Relaxed surfaces of CuKSe (Pnma)

Miller indices refer to the conventional cell with roughly a = 6.3 Å, b = 4.1 Å, c = 11.6 Å. A slab's termination, or an adsorbate's site, needn't be the most stable one. Unless it was free, the lattice is the bulk crystal's, which may come from another functional.

A (101) slab (8 Cu, 8 K and 8 Se atoms), relaxed in r2SCAN+rVV10:
24
Lattice="4.1025 0 0 0 13.1969 0 0 0 26.1133" pbc="T T F"
K 3.077 6.647 7.999
Se 1.026 4.141 8.498
K 1.026 0.868 9.167
Cu 3.077 3.727 9.618
Se 1.026 8.385 9.841
Cu 3.077 9.57 9.968
Cu 1.026 10.82 10.381
Se 3.077 12.018 10.671
Cu 1.026 3.497 10.928
K 3.077 6.363 11.65
Se 3.077 2.946 12.019
K 1.026 0.362 12.875
K 3.077 9.803 13.238
Se 1.026 7.219 14.094
K 1.026 3.801 14.463
Cu 3.077 6.668 15.185
Se 1.026 11.343 15.443
Cu 3.077 12.542 15.732
Cu 1.026 0.595 16.145
Se 3.077 1.779 16.273
Cu 1.026 6.437 16.496
K 3.077 9.296 16.946
Se 3.077 6.023 17.616
K 1.026 3.518 18.114

A (111) slab (16 Cu, 16 K and 16 Se atoms), relaxed in r2SCAN+rVV10:
48
Lattice="7.5398 0 0 2.2323 12.0826 0 0 0 27.8808" pbc="T T F"
K 9.047 11.581 7.878
Se 5.855 11.867 8.16
Cu 6.954 6.941 8.315
Cu 2.048 1.36 8.457
Se 5.197 5.617 8.675
K 4.385 8.784 8.791
K 2.006 5.118 8.864
Se 8.624 8.356 8.945
Se 7.882 2.305 9.511
K 4.758 2.582 9.882
Cu 4.526 11.726 10.048
Cu 7.217 7.46 10.584
Cu 5.144 6.09 10.981
Cu 0.276 0.635 11.184
K 7.197 10.51 11.303
Se 3.84 10.649 11.888
Se 3.32 4.724 12.048
K 7.495 4.201 12.161
K 2.287 7.878 12.441
Se 6.509 7.426 12.717
Se 5.984 1.219 12.774
K 2.669 1.604 13.114
Cu 9.628 11.395 13.264
Cu 4.739 6.08 13.456
Cu 2.801 5.022 14.425
Cu 7.684 11.79 14.617
K 4.87 9.498 14.767
Se 9.096 9.883 15.107
Se 1.031 3.676 15.164
K 5.253 3.224 15.44
K 7.584 6.901 15.72
Se 4.219 6.378 15.833
Se 3.7 0.453 15.993
K 0.343 0.592 16.578
Cu 7.264 10.467 16.696
Cu 2.396 5.012 16.9
Cu 7.862 3.642 17.296
Cu 5.246 11.459 17.832
K 2.781 8.52 17.999
Se 7.197 8.797 18.37
Se 6.456 2.746 18.935
K 5.534 5.984 19.017
K 3.155 2.318 19.089
Se 2.343 5.485 19.205
Cu 5.492 9.742 19.424
Cu 8.125 4.161 19.566
Se 3.917 11.318 19.721
K 8.265 11.604 20.003

A (001) slab (4 Cu, 4 K and 4 Se atoms), relaxed in r2SCAN+rVV10:
12
Lattice="4.1025 0 0 0 6.3259 0 0 0 24.9577" pbc="T T F"
K 3.077 5.714 7.884
Se 1.026 1.904 8.185
Cu 3.077 2.626 9.126
Cu 1.026 3.642 10.002
Se 3.077 4.417 10.932
K 1.026 0.676 11.399
K 1.026 3.839 13.559
Se 3.077 1.254 14.026
Cu 1.026 0.479 14.956
Cu 3.077 5.789 15.832
Se 1.026 5.067 16.772
K 3.077 2.551 17.074

A (212) slab (20 Cu, 20 K and 20 Se atoms), relaxed in r2SCAN+rVV10:
60
Lattice="10.3605 0 0 -3.8625 12.619 0 0 0 26.9827" pbc="T T F"
Se 2.384 7.622 7.776
K 2.57 10.829 7.881
Cu 4.462 8.296 8.237
K 1.713 4.526 8.28
Cu 6.544 2.552 8.528
Se 8.136 0.948 8.663
Se 4.653 3.599 9.014
K -3.161 12.447 9.187
K 6.871 6.063 9.352
Se 6.153 9.288 9.433
Cu 6.152 0.652 9.849
Cu 1.972 7.649 10.075
Cu 3.915 1.729 10.237
Se -0.18 6.163 10.355
Cu 4.25 8.591 10.556
K -1.082 9.327 10.624
K 8.839 3.146 10.951
Se 0.82 11.99 10.959
Se 1.654 2.334 11.2
K 3.572 5.184 11.613
K 4.225 11.525 11.66
Cu 2.662 0.262 11.811
Cu 0.792 7.247 12.24
Se 2.843 8.441 12.306
Cu -1.473 6.291 12.354
Se 6.805 5.224 12.609
Cu 0.455 0.844 12.676
K 5.635 2.113 13.02
Se -2.344 11.198 13.138
K 6.112 8.468 13.151
Se 8.842 1.421 13.845
K 0.386 4.151 13.832
K 0.863 10.506 13.962
Cu 6.043 11.775 14.307
Se -0.307 7.395 14.374
Cu 7.971 6.328 14.629
Se 3.655 4.178 14.677
Cu 5.706 5.372 14.742
Cu 3.837 12.357 15.172
K 2.273 1.094 15.322
K 2.926 7.435 15.369
Se 4.844 10.285 15.783
Se 5.678 0.629 16.024
K -2.341 9.473 16.032
K 7.58 3.292 16.359
Cu 2.248 4.028 16.427
Se 6.678 6.456 16.627
Cu 2.583 10.89 16.746
Cu 4.526 4.97 16.907
Cu 0.346 11.967 17.134
Se 0.345 3.331 17.55
K -0.373 6.556 17.631
K 9.659 0.172 17.796
Se 1.845 9.02 17.968
Se -1.638 11.671 18.32
Cu -0.046 10.067 18.455
Cu 2.036 4.323 18.745
K 4.785 8.093 18.703
K 3.928 1.79 19.101
Se 4.114 4.997 19.206

A (110) slab (16 Cu, 16 K and 16 Se atoms), relaxed in r2SCAN+rVV10 with the first 20 atoms held:
48
Lattice="7.5398 0 0 0 11.582 0 0 0 29.8798" pbc="T T F"
Se 6.921 10.214 12.182
Se 3.694 1.368 12.534
K 0.416 1.803 12.854
Cu 0.554 5.363 12.943
Cu 5.175 11.154 13.495
K 5.313 7.594 13.584
Se 2.035 7.159 13.904
Se 6.347 4.423 14.255
K 3.07 3.988 14.575
Cu 3.208 0.428 14.664
Cu 0.289 6.219 15.216
K 0.427 9.779 15.305
Se 4.689 10.214 15.625
Se 1.461 1.368 15.976
K 5.724 1.803 16.296
Cu 5.862 5.363 16.385
Cu 2.942 11.154 16.937
K 3.081 7.594 17.026
Se 7.343 7.159 17.346
Se 4.115 4.423 17.697
K 3.81 9.638 7.833
Se 0.632 10.171 7.914
Cu 6.406 11.576 8.078
K 1.545 1.785 8.849
Se 4.689 1.098 8.943
K 7.258 7.38 9.755
Cu 2.323 5.42 9.854
Se 3.937 7.007 9.916
Cu 7.343 10.559 10.012
Se 0.628 4.297 10.77
K 4.992 3.824 10.868
Cu 5.357 0.202 11.028
K 2.668 9.898 11.643
Cu 2.673 6.651 11.831
Cu 0.824 0.86 18.049
K 0.829 4.107 18.237
Cu 5.68 5.993 18.852
K 6.045 9.615 19.012
Se 2.868 10.088 19.109
Cu 3.694 4.768 19.868
Se 7.099 1.216 19.964
Cu 1.174 11.211 20.026
K 3.779 1.589 20.125
Se 6.348 6.889 20.936
K 1.952 7.576 21.031
Cu 4.631 5.785 21.802
K 7.226 3.847 22.047
Se 2.865 4.38 21.966

A (110) slab (24 Cu, 24 K and 24 Se atoms), relaxed in r2SCAN+rVV10 with the first 20 atoms held:
72
Lattice="7.5398 0 0 0 11.582 0 0 0 36.7639" pbc="T T F"
Se 4.689 10.214 15.625
Se 1.461 1.368 15.976
K 5.724 1.803 16.296
Cu 5.862 5.363 16.385
Cu 2.942 11.154 16.937
K 3.081 7.594 17.026
Se 7.343 7.159 17.346
Se 4.115 4.423 17.697
K 0.838 3.988 18.017
Cu 0.976 0.428 18.106
Cu 5.596 6.219 18.658
K 5.734 9.779 18.747
Se 2.457 10.214 19.067
Se 6.769 1.368 19.418
K 3.491 1.803 19.738
Cu 3.63 5.363 19.827
Cu 0.71 11.154 20.379
K 0.848 7.594 20.468
Se 5.111 7.159 20.788
Se 1.883 4.423 21.139
K 4.19 9.669 8.07
Cu 6.832 0.011 8.205
Se 0.995 10.102 8.229
Se 5.103 1.194 8.931
K 1.96 1.659 9.194
K 7.452 7.318 9.835
Cu 2.556 5.427 10.012
Se 4.16 7.021 10.16
Cu 7.449 10.499 10.214
Se 0.825 4.254 10.781
Cu 5.445 0.204 11.038
K 5.195 3.824 10.966
K 2.669 9.82 11.786
Cu 2.778 6.662 11.999
Se 6.908 10.163 12.358
Se 3.678 1.317 12.495
Cu 0.731 5.427 12.838
K 0.368 1.753 12.904
Cu 5.097 11.21 13.449
K 5.396 7.592 13.628
Se 2.03 7.22 14.039
Se 6.409 4.451 14.204
K 3.114 3.965 14.538
Cu 3.176 0.446 14.657
Cu 0.273 6.134 15.199
K 0.416 9.802 15.413
K 6.156 4.011 21.351
Cu 6.299 0.343 21.565
Cu 3.395 6.237 22.107
K 3.458 9.756 22.226
Se 0.163 10.242 22.56
Se 4.542 1.429 22.725
K 1.176 1.801 23.136
Cu 1.475 5.419 23.315
K 6.204 7.544 23.86
Cu 5.841 11.218 23.926
Se 2.894 7.108 24.269
Se 7.204 4.372 24.406
Cu 3.794 0.871 24.765
K 3.903 4.029 24.978
Cu 1.127 5.995 25.726
K 1.377 9.615 25.798
Se 5.747 10.045 25.983
Cu 6.663 4.708 26.55
Se 2.412 1.23 26.604
Cu 4.016 11.218 26.752
K 6.66 1.527 26.929
K 4.612 7.45 27.57
Se 1.469 6.985 27.833
Se 5.577 4.311 28.535
Cu 7.279 5.802 28.559
K 2.382 3.878 28.694

A (113) slab (20 Cu, 20 K and 20 Se atoms), relaxed in r2SCAN+rVV10 with the first 24 atoms held:
60
Lattice="7.5398 0 0 -0.843 15.5168 0 0 0 28.9762" pbc="T T F"
Cu 2.099 1.215 12.045
Se 3.425 11.187 12.262
K 6.702 11.725 12.313
Se 0.618 3.195 12.524
K 4.048 14.5 12.482
Cu 1.678 9.613 12.616
Cu -0.289 8.195 12.918
Se 0.771 14.613 13.01
K 4.881 3.307 13.052
K 2.227 6.083 13.221
Se 5.504 6.62 13.272
Cu 0.133 1.076 13.489
Cu 6.564 14.441 14.615
Se 1.192 8.897 14.831
K 4.47 9.434 14.882
Se 5.926 0.904 15.093
K 1.816 12.21 15.051
Cu 6.985 7.322 15.185
Cu 5.019 5.904 15.488
K 2.648 1.017 15.621
Se 6.078 12.322 15.579
K -0.005 3.792 15.79
Se 3.272 4.33 15.842
Cu 4.597 14.302 16.058
K -0.498 10.386 7.909
Se 2.648 10.636 7.949
Cu 4.292 12.139 8.028
Se 5.886 13.251 9.22
K 1.644 13.661 9.427
Cu 4.082 3.071 9.747
K 7.077 0.983 9.909
Se 3.558 5.24 9.91
Cu 2.169 10.445 10.256
Cu 4.303 11.939 10.342
Se 3.809 0.957 10.38
K 7.026 5.621 10.414
K 4.362 8.33 10.55
Se 0.265 8.898 10.707
Cu 2.236 3.725 11.067
Cu 4.289 12.201 17.228
Se 6.42 6.549 17.386
K 2.165 7.092 17.469
K -0.399 9.928 17.655
Cu 2.495 3.48 17.752
Se 3.013 14.138 17.83
Cu 4.599 4.941 17.857
K -0.224 14.44 18.007
Se 3.909 10.059 18.142
K 5.274 1.608 18.492
Cu 2.241 11.893 18.735
Se 1.064 2.052 18.866
Cu 2.283 9.49 19.588
Cu 2.755 3.052 20.034
Se 4.488 4.453 20.168
K 0.139 4.935 20.187
Se 0.399 12.316 20.16
K 5.039 7.679 20.316
K 4.684 12.268 20.633
Se 0.962 8.018 20.766
Cu 0.354 10.187 20.796

A (112) slab (16 Cu, 16 K and 16 Se atoms), relaxed in r2SCAN+rVV10 with the first 22 atoms held:
48
Lattice="7.5398 0 0 -3.0752 13.4734 0 0 0 26.8279" pbc="T T F"
Cu 2.099 0.81 11.213
Se 0.618 2.845 11.305
K 2.227 5.813 11.439
Se 5.504 6.35 11.387
K 4.881 3.056 11.802
K 1.816 12.176 12.067
K 4.47 9.419 12.43
Se 1.192 8.882 12.482
Se -1.461 12.387 12.564
Cu 0.133 0.949 12.656
Cu -0.554 7.404 13.13
Cu 5.019 6.07 13.698
Cu 4.332 12.525 14.172
Se 5.926 1.086 14.264
Se 3.272 4.592 14.346
K -0.005 4.054 14.398
K 2.648 1.297 14.761
K -0.416 10.418 15.026
Se -1.04 7.123 15.441
K 2.238 7.661 15.389
Se 3.846 10.629 15.523
Cu 2.365 12.664 15.615
Cu 1.758 9.252 8.127
Se 3.521 4.325 8.309
K 4.375 7.417 8.317
Se 0.039 7.833 8.299
Cu 4.061 2.178 8.586
K -0.56 4.697 8.705
K 7.034 0.272 9.122
Se 3.453 10.469 9.058
K -0.809 10.894 9.359
Se 3.804 0.243 9.644
Cu 2.226 3.077 9.765
Cu 1.995 9.322 10.448
Cu -0.156 7.826 10.66
Cu 4.62 5.648 16.168
Cu 2.469 4.151 16.38
Cu 2.238 10.396 17.063
Se 0.66 13.23 17.184
K 5.273 2.579 17.469
K -2.569 13.201 17.706
Se 1.011 3.004 17.77
K 5.025 8.776 18.123
Cu 0.403 11.296 18.242
Se 4.426 5.64 18.528
K 0.09 6.056 18.511
Se 0.944 9.148 18.519
Cu 2.706 4.221 18.701

A (213) slab (20 Cu, 20 K and 20 Se atoms), relaxed in r2SCAN+rVV10 with the first 24 atoms held:
60
Lattice="10.3605 0 0 -0.6135 13.8063 0 0 0 26.1559" pbc="T T F"
K 6.9 6.702 11.125
Cu 3.752 2.282 11.398
Se 4.83 0.014 11.593
K 8.832 3.507 12.037
Se -0.263 6.639 12.023
Cu 1.821 7.785 11.983
Se 6.147 9.894 12.032
K 7.414 13.027 12.017
Cu 4.064 8.748 12.072
Se 1.668 2.713 12.461
Cu 2.746 0.445 12.656
K 9.345 9.831 12.93
K 3.651 5.339 13.226
Cu 0.503 0.919 13.5
Se 0.967 12.457 13.695
K 5.583 2.143 14.139
Se 6.849 5.275 14.124
Cu 8.932 6.421 14.084
Se 2.898 8.531 14.133
K 4.165 11.663 14.118
Cu 0.815 7.385 14.173
Se 8.78 1.349 14.563
Cu 9.244 12.888 14.758
K 6.096 8.467 15.031
Se 5.84 9.76 7.571
K 5.324 6.625 7.668
Cu 7.902 10.497 8.044
Se 8.511 5.349 8.34
K 5.564 12.827 8.538
Cu 8.772 3.158 8.743
K -0.128 8.078 8.944
Cu 6.717 4.182 9.294
Se 9.541 11.168 9.517
Se 8.113 1.248 9.681
Cu 5.22 9.363 9.81
K 0.801 0.498 9.939
K 1.519 4.882 9.918
Se 3.106 7.962 9.951
Se 4.681 4.123 10.256
Cu 7.552 10.258 10.323
Cu 5.988 2.014 10.415
K 2.261 11.084 10.867
K 0.375 4.086 15.289
Cu 7.008 13.156 15.741
Cu 5.444 4.911 15.833
Se 8.315 11.047 15.899
K 2.448 0.866 16.217
Se 9.89 7.208 16.205
K 1.117 10.288 16.238
Cu 7.776 5.807 16.346
Se 5.497 0.115 16.475
Se 3.455 4.001 16.638
Cu 6.279 10.988 16.862
K 2.764 7.092 17.212
Cu 4.224 12.011 17.413
K 7.432 2.343 17.618
Se 4.485 9.821 17.816
Cu 5.094 4.673 18.112
K 7.673 8.545 18.487
Se 7.156 5.409 18.585

A (013) slab (16 Cu, 16 K and 16 Se atoms), relaxed in r2SCAN+rVV10 with the first 20 atoms held:
48
Lattice="6.3259 0 0 0 16.9002 0 0 0 26.0243" pbc="T T F"
K 2.492 1.983 10.811
K 0.671 10.433 10.811
Se 1.905 5.272 11.313
Se 1.258 13.722 11.313
Se 5.068 0.191 11.9
Se 4.421 8.641 11.9
K 5.654 3.48 12.402
K 3.834 11.93 12.402
Cu 3.67 6.503 12.621
Cu 5.819 14.953 12.621
Cu 2.656 4.422 13.403
Cu 0.507 12.872 13.403
K 0.671 7.445 13.623
K 2.492 15.895 13.623
Se 1.905 2.284 14.125
Se 1.258 10.734 14.125
Se 4.421 5.653 14.711
Se 5.068 14.103 14.711
K 5.654 0.492 15.213
K 3.834 8.942 15.213
Cu 0.3 1.304 7.964
K 2.365 4.429 7.991
Cu 2.863 9.754 7.964
K 0.798 12.879 7.991
Se 2.034 7.698 8.25
Se 1.129 16.148 8.25
Se 5.556 3.2 8.664
Se 3.932 11.651 8.664
K 5.593 6.564 9.382
K 3.896 15.014 9.382
Cu 5.591 1.346 10.053
Cu 3.898 9.796 10.053
Cu 2.768 7.469 10.47
Cu 0.395 15.919 10.47
Cu 3.558 3.456 15.554
Cu 5.931 11.906 15.554
Cu 2.428 1.129 15.971
Cu 0.735 9.579 15.971
K 0.733 4.361 16.642
K 2.43 12.811 16.642
Se 0.769 7.724 17.36
Se 2.394 16.175 17.36
Se 4.292 3.227 17.774
Se 5.197 11.677 17.774
K 3.961 6.496 18.033
K 5.528 14.946 18.033
Cu 3.463 1.171 18.061
Cu 6.026 9.621 18.061

A (210) slab (20 Cu, 20 K and 20 Se atoms), relaxed in r2SCAN+rVV10:
60
Lattice="10.3605 0 0 0 11.582 0 0 0 27.8957" pbc="T T F"
K 5.237 1.869 7.71
K 0.057 3.922 7.71
Cu 10.248 0.384 8.281
Se 8.337 1.538 8.31
Se 3.156 4.253 8.31
Cu 5.068 5.407 8.281
Se 6.734 6.802 8.975
Se 1.554 10.571 8.975
K 9.853 7.718 9.73
K 4.673 9.655 9.73
Cu 7.767 0.322 10.256
Cu 2.587 5.469 10.256
Cu 4.883 6.563 10.324
Cu 10.064 10.81 10.324
K 2.212 1.867 10.394
K 7.392 3.924 10.394
Se 5.438 1.224 10.912
Se 0.257 4.567 10.912
Se 3.44 7.171 11.928
Se 8.621 10.202 11.928
Cu 1.324 6.176 12.298
Cu 6.504 11.197 12.298
K 9.441 1.814 12.718
K 4.261 3.977 12.718
K 6.789 7.585 12.652
K 1.609 9.788 12.652
Cu 4.281 0.439 12.865
Cu 9.461 5.352 12.865
Se 2.269 1.375 13.657
Se 7.45 4.416 13.657
Se 0.275 7.166 14.239
Se 5.456 10.207 14.239
Cu 8.624 6.23 15.031
Cu 3.444 11.143 15.031
K 6.116 1.794 15.244
K 0.936 3.997 15.244
K 3.464 7.605 15.177
K 8.644 9.768 15.177
Cu 1.221 0.385 15.597
Cu 6.401 5.406 15.597
Se 9.465 1.38 15.968
Se 4.285 4.411 15.968
Se 7.468 7.015 16.983
Se 2.287 10.358 16.983
K 0.333 7.658 17.501
K 5.513 9.715 17.501
Cu 8.022 0.772 17.572
Cu 2.842 5.019 17.572
Cu 5.138 6.113 17.64
Cu 10.319 11.26 17.64
K 3.052 1.927 18.165
K 8.232 3.864 18.165
Se 6.171 1.011 18.921
Se 0.991 4.78 18.921
Cu 2.657 6.175 19.614
Se 4.569 7.329 19.586
Se 9.749 10.044 19.586
Cu 7.838 11.198 19.614
K 7.668 7.66 20.186
K 2.487 9.713 20.186

A (015) slab (24 Cu, 24 K and 24 Se atoms), relaxed in r2SCAN+rVV10:
72
Lattice="6.3259 0 0 0 23.5565 0 0 0 27.4" pbc="T T F"
Se 1.836 11.683 7.846
Se 1.327 23.461 7.846
K 5.172 10.637 7.874
K 4.316 22.415 7.874
Cu 0.339 1.882 8.095
Cu 2.824 13.661 8.095
K 2.389 4.751 8.684
K 0.774 16.529 8.684
Se 5.442 3.482 9.14
Se 4.047 15.26 9.14
Se 2.316 8.266 9.625
Se 0.847 20.044 9.625
Cu 2.826 10.8 9.778
Cu 0.337 22.578 9.778
Cu 5.431 1.332 10.039
Cu 4.058 13.11 10.039
K 5.786 6.535 10.521
K 3.703 18.313 10.521
K 2.305 1.577 10.806
K 0.858 13.356 10.806
Cu 3.715 9.127 11.367
Cu 5.774 20.906 11.367
Cu 2.679 6.887 11.469
Se 4.46 11.437 11.498
Cu 0.484 18.665 11.469
Se 5.029 23.215 11.498
Se 1.986 4.709 11.978
Se 1.177 16.487 11.978
K 0.858 9.921 12.63
K 2.305 21.7 12.63
K 5.604 2.955 12.741
K 3.885 14.733 12.741
Se 4.518 7.964 13.275
Se 4.971 19.742 13.275
Cu 3.654 5.77 13.435
Cu 5.835 17.549 13.435
Cu 2.672 3.496 13.965
Cu 0.491 15.275 13.965
Se 1.808 1.303 14.125
Se 1.355 13.081 14.125
K 0.722 6.312 14.659
K 2.441 18.09 14.659
K 4.021 11.124 14.77
K 5.468 22.902 14.77
Se 4.34 4.558 15.422
Se 5.149 16.337 15.422
Cu 3.647 2.38 15.931
Se 1.297 9.609 15.902
Cu 5.842 14.159 15.931
Se 1.866 21.387 15.902
Cu 2.611 0.14 16.033
Cu 0.552 11.918 16.033
K 4.021 7.689 16.594
K 5.468 19.468 16.594
K 0.54 2.732 16.879
K 2.623 14.51 16.879
Cu 0.895 7.935 17.361
Cu 2.268 19.713 17.361
Cu 5.989 10.245 17.622
Cu 3.5 22.023 17.622
Se 4.01 1.001 17.775
Se 5.479 12.78 17.775
Se 0.884 5.785 18.26
Se 2.279 17.563 18.26
K 3.937 4.516 18.716
K 5.552 16.295 18.716
Cu 5.987 7.384 19.305
Cu 3.502 19.163 19.305
K 2.009 10.408 19.526
K 1.154 22.186 19.526
Se 4.999 9.363 19.554
Se 4.49 21.141 19.554

A (114) slab (20 Cu, 20 K and 20 Se atoms), relaxed in r2SCAN+rVV10 with the first 22 atoms held:
60
Lattice="7.5398 0 0 1.3893 17.9918 0 0 0 26.5456" pbc="T T F"
K 7.113 6.05 11.648
Cu 2.365 3.779 11.761
Se 5.657 13.962 11.991
Cu 3.91 12.353 12.116
K 1.395 14.487 12.118
K 4.459 8.773 12.212
Cu 1.944 10.907 12.214
Se 7.737 9.298 12.339
Cu 2.099 1.489 12.569
K 6.281 17.21 12.682
Se 3.003 17.246 13.221
Se 0.618 3.38 13.325
K 4.881 3.416 13.864
Cu 0.133 1.145 13.977
Se 3.425 11.328 14.206
Cu 1.678 9.719 14.332
K 6.702 11.853 14.334
K 2.227 6.139 14.427
Cu 7.251 8.273 14.429
Se 5.504 6.664 14.555
Cu 8.796 16.846 14.784
K 4.048 14.576 14.898
K 1.613 13.946 7.656
Se 4.738 14.299 7.692
Cu 6.403 15.75 8
K 2.018 4.18 8.356
Cu 6.377 6.278 8.484
Se 6.319 4.082 8.844
Se 5.73 8.415 8.781
K 1.678 8.728 9.355
Se 8.027 16.563 9.379
Cu 4.426 6.774 9.746
K 3.805 16.99 9.753
K 6.529 11.373 9.92
Cu 4.337 13.588 9.91
Se 2.473 11.949 10.123
Cu 6.476 15.01 10.195
Cu 4.457 4.278 10.302
K 6.945 1.601 10.593
Se 3.705 1.948 10.873
Se 2.794 6.011 11.103
Se 8.367 14.615 15.443
Se 6.067 0.686 15.672
K 2.827 1.033 15.953
Cu 6.704 16.348 16.243
Cu 4.686 5.616 16.351
Se 1.148 8.677 16.422
Cu 6.825 7.037 16.636
K 4.632 9.253 16.626
K 7.356 3.636 16.793
Cu 6.736 13.851 16.8
Se 3.135 4.063 17.166
K 1.943 11.898 17.19
Se 4.843 16.544 17.702
Se 5.431 12.211 17.764
Cu 4.785 14.348 18.061
K 1.604 16.446 18.19
Cu 4.758 4.876 18.546
Se 6.424 6.327 18.854
K 2.009 6.679 18.89
